Relaxed point defects in TiCoAlGa4 (P4/mmm)

Each is one defect in a periodic cell, named by the atoms that it adds and removes. Nearby atoms may have rearranged, and its site needn't be the most stable one. Unless it was free, the lattice is the bulk crystal's, which may come from another functional.

One interstitial H atom (Al2Co2Ga8HTi2), relaxed in r2SCAN with the lattice free:
15
Lattice="3.981 -3.9811 0 -8.0936 -0.1314 0 20.2341 0.3285 -6.477" pbc="T T T"
Al 18.103 -1.728 -6.422
Ti 16.125 0.249 -6.443
Ga 14.085 -3.76 -4.597
Ga 16.023 -1.822 -4.597
Ga 12.06 -1.851 -4.539
Ga 14.113 0.203 -4.539
H 9.171 -1.022 -3.231
Co 3.996 0.041 -3.231
Co 8.122 0.028 -3.231
Ga 5.991 -3.892 -1.864
Ga -0.165 -2.085 -1.864
Ga 3.966 -1.982 -1.922
Ga 6.019 0.071 -1.922
Al 1.916 -1.991 -0.04
Ti -0.062 -0.013 -0.018
